Relaxed structures from a DFT study of the gas-phase abstraction YCl3 + SiH3 → YCl2 + SiH3Cl

They can include metastable forms and fragments. Learned potentials proposed many of the starting structures.

The reactants' complex (3 Cl, 3 H, 1 Si and 1 Y atoms, doublet), relaxed in ωB97X-D3(BJ):
8
pbc="F F F"
Y 1.055 1.058 -0.737
Cl 0.138 1.155 -2.997
Cl 2.199 -0.997 0.01
Cl 0.923 2.964 0.782
Si -0.862 -0.89 0.613
H -0.908 -2.137 -0.179
H -0.434 -1.067 2.016
H -2.111 -0.086 0.491
